Relaxed surfaces of CuCo4InSe8 (F-43m)

Miller indices refer to the conventional cell with roughly a = 10.3 Å. A slab's termination, or an adsorbate's site, needn't be the most stable one. Unless it was free, the lattice is the bulk crystal's, which may come from another functional.

A (100) slab (24 Co, 6 Cu, 6 In and 48 Se atoms), relaxed in r2SCAN with the first 30 atoms held:
84
Lattice="7.2237 0 0 0 14.4474 0 0 0 29.6638" pbc="T T F"
Cu 3.612 3.612 12.278
Cu 3.612 10.836 12.278
Se 0 1.539 13.366
Se 0 5.685 13.366
Se 0 8.762 13.366
Se 0 12.909 13.366
Co 1.844 0 13.582
Co 5.379 0 13.582
Co 1.844 7.224 13.582
Co 5.379 7.224 13.582
Se 3.612 1.606 13.696
Se 3.612 5.618 13.696
Se 3.612 8.83 13.696
Se 3.612 12.841 13.696
In 0 3.612 14.832
In 0 10.836 14.832
Se 2.006 0 15.968
Se 5.218 0 15.968
Se 2.006 7.224 15.968
Se 5.218 7.224 15.968
Co 3.612 1.768 16.082
Co 3.612 5.456 16.082
Co 3.612 8.991 16.082
Co 3.612 12.68 16.082
Se 2.073 3.612 16.298
Se 5.151 3.612 16.298
Se 2.073 10.836 16.298
Se 5.151 10.836 16.298
Cu 0 0 17.386
Cu 0 7.224 17.386
Se 3.612 2.179 8.087
Se 3.612 5.101 8.138
Se 3.612 9.347 8.139
Se 3.612 12.268 8.086
Se 0 2.173 8.477
Se 0 12.275 8.479
Co 1.793 3.659 8.638
Co 5.431 3.659 8.638
Se 0 5.226 8.647
Se 0 9.221 8.647
Co 1.793 10.789 8.637
Co 5.43 10.789 8.637
Cu 0 0.001 9.15
In 3.612 0 9.423
In 3.612 7.223 9.546
Se 1.594 3.629 10.922
Se 5.629 3.629 10.922
Se 1.595 10.819 10.921
Se 5.629 10.819 10.921
Co 0 1.888 11.017
Co 0 5.376 11.03
Co 0 9.072 11.029
Co 0 12.558 11.016
Se 1.622 -0.001 11.146
Se 5.602 -0.001 11.146
Se 1.571 7.224 11.173
Se 5.653 7.224 11.173
Se 3.612 2.047 18.5
Se 3.612 5.176 18.501
Se 3.612 9.204 18.506
Se 3.612 12.467 18.505
Co 1.755 3.612 18.634
Co 5.469 3.612 18.634
Co 1.731 10.836 18.646
Co 5.493 10.836 18.646
Se 0 2.02 18.736
Se 0 5.204 18.737
Se 0 9.236 18.75
Se 0 12.435 18.75
In 3.612 0.056 20.182
In 3.612 7.167 20.182
Cu 3.612 10.836 20.467
Co 0 1.861 21.022
Se 1.563 3.612 21.019
Se 5.661 3.612 21.019
Co 0 5.362 21.023
Co 0 9.001 21.032
Co 0 12.67 21.033
Se 1.482 10.835 21.199
Se 5.742 10.835 21.199
Se 1.459 0.022 21.555
Se 5.764 0.022 21.555
Se 1.459 7.202 21.555
Se 5.764 7.202 21.555

A (110) slab (12 Co, 3 Cu, 3 In and 24 Se atoms), relaxed in r2SCAN:
42
Lattice="7.2237 0 0 0 10.2159 0 0 0 25.0989" pbc="T T F"
Se 0 1.024 7.228
Se 3.612 1.459 7.346
Co 0 2.833 8.387
Se 2.101 9.086 8.799
Se 5.122 9.086 8.799
Co 1.842 1.25 8.892
Co 5.382 1.25 8.892
Se 1.82 3.707 9.073
Se 5.403 3.707 9.073
Cu 3.612 5.078 9.3
In 0 8.691 10.152
Se 3.612 1.061 10.409
Se 0 1.41 10.542
Co 0 3.8 10.724
Co 3.612 8.975 10.663
Se 0 6.225 10.969
Se 3.612 6.607 10.97
In 3.612 2.516 12.549
Se 1.538 4.043 12.549
Se 5.686 4.043 12.549
Co 1.808 6.417 12.549
Co 5.416 6.417 12.549
Se 2.032 8.838 12.549
Se 5.192 8.838 12.549
Cu 0 10.148 12.549
Se 0 6.225 14.13
Se 3.612 6.607 14.129
Co 0 3.8 14.375
Co 3.612 8.975 14.436
Se 0 1.41 14.557
Se 3.612 1.061 14.689
In 0 8.691 14.947
Cu 3.612 5.078 15.799
Se 1.82 3.707 16.026
Se 5.403 3.707 16.026
Co 1.842 1.25 16.207
Co 5.382 1.25 16.207
Se 2.101 9.086 16.3
Se 5.122 9.086 16.3
Co 0 2.833 16.712
Se 3.612 1.459 17.753
Se 0 1.024 17.871

A (100) slab (12 Co, 3 Cu, 3 In and 24 Se atoms), relaxed in r2SCAN with the first 14 atoms held:
42
Lattice="7.2237 0 0 0 7.2237 0 0 0 28.5757" pbc="T T F"
Cu 3.612 3.612 12.278
Se 1.539 0 13.366
Se 5.685 0 13.366
Co 0 1.844 13.582
Co 0 5.379 13.582
Se 1.606 3.612 13.696
Se 5.618 3.612 13.696
In 3.612 0 14.832
Se 0 2.006 15.968
Se 0 5.218 15.968
Co 1.768 3.612 16.082
Co 5.456 3.612 16.082
Se 3.612 2.073 16.298
Se 3.612 5.151 16.298
Cu 0 0 8.033
Se 2.139 3.612 8.105
Se 5.085 3.612 8.105
Se 2.124 0 8.607
Se 5.099 0 8.607
Co 3.612 1.831 8.611
Co 3.612 5.393 8.611
In 0 3.612 9.535
Se 3.612 1.612 10.941
Se 3.612 5.612 10.941
Co 1.862 0 11.015
Co 5.362 0 11.015
Se 0 1.568 11.158
Se 0 5.656 11.158
Cu 0 0 17.342
Se 2.037 3.612 18.504
Se 5.187 3.612 18.504
Co 3.612 1.753 18.633
Co 3.612 5.471 18.633
Se 2.011 0 18.719
Se 5.212 0 18.719
In 0 3.612 20.164
Co 1.837 0 20.991
Co 5.387 0 20.991
Se 3.612 1.55 21.013
Se 3.612 5.673 21.013
Se 0 1.453 21.535
Se 0 5.77 21.535

A (311) slab (16 Co, 4 Cu, 4 In and 32 Se atoms), relaxed in r2SCAN with the first 20 atoms held:
56
Lattice="7.2237 0 0 -3.6119 11.9792 0 0 0 27.4469" pbc="T T F"
Co 3.612 1.043 11.758
Se 2.073 2.803 12.349
Se 5.151 2.803 12.349
Se 0 8.953 12.477
Se 3.612 8.873 12.804
Cu 0 6.534 12.904
Co 3.612 4.379 13.33
Co -1.768 10.357 13.265
Co 1.768 10.357 13.265
In 0 2.178 13.675
Se 0 11.859 13.846
Se 3.612 11.657 14.117
Se 2.006 5.929 14.187
Se 5.218 5.929 14.187
Co 3.612 7.577 14.838
Se -2.073 9.337 15.429
Se 2.073 9.337 15.429
Se 3.612 3.508 15.557
Se 0 3.428 15.884
Cu 3.612 1.089 15.985
Se 1.834 5.217 8.159
Se 5.39 5.217 8.159
Co 0 4.213 8.657
Co 0 6.578 8.873
Se -1.481 8.432 9.087
Se 1.481 8.432 9.087
Se 0 2.257 9.561
Se 3.612 2.304 9.641
Cu 0 0.09 10.342
Co 1.843 3.835 10.254
Co 5.381 3.835 10.254
Co 0 9.772 10.315
In 3.612 7.774 10.416
Se 0 5.313 10.83
Se 3.612 5.188 11.062
Se -1.565 11.36 11.11
Se 1.565 11.36 11.11
Co 1.806 4.885 16.355
Co 5.418 4.885 16.355
Co 3.612 10.938 16.357
Se 3.612 6.324 16.87
In 0 8.745 16.89
Se 1.592 0.51 17.223
Se 5.632 0.51 17.223
Se 0 6.222 17.248
Co 0 2.164 17.858
Cu 3.612 7.979 18.348
Se 1.57 3.862 18.542
Se 5.654 3.862 18.542
In 3.612 2.415 18.724
Se 3.612 10.182 18.662
Se 0 9.975 19.136
Co -1.823 11.521 19.339
Co 1.823 11.521 19.339
Se 0 0.98 19.989
Se 3.612 0.646 20.509

A (111) slab (8 Co, 2 Cu, 2 In and 16 Se atoms), relaxed in r2SCAN with the first 11 atoms held:
28
Lattice="7.2237 0 0 -3.6119 6.2559 0 0 0 25.446" pbc="T T F"
Se 0 4.171 10.612
Se 2.073 1.197 10.747
Se 5.151 1.197 10.747
Se 3.612 3.862 10.747
In 0 0 11.594
Co 3.612 2.085 12.378
Cu 0 4.171 13.068
Se 3.612 0.231 13.887
Se 2.006 3.013 13.887
Se 5.218 3.013 13.887
Se 0 0 14.133
Se 0 2.314 8.034
Se -1.608 5.099 8.034
Se 1.608 5.099 8.034
Cu 0 0 8.099
Se 3.612 2.085 8.122
Co -1.781 3.142 9.395
Co 1.781 3.142 9.395
Co 0 6.227 9.395
Co 1.851 1.069 15.267
Co 5.373 1.069 15.267
Co 3.612 4.119 15.267
Se 3.612 2.085 16.499
Co 0 0 16.646
Se 0 2.15 16.572
Se -1.75 5.181 16.572
Se 1.75 5.181 16.572
In 0 4.171 18.719
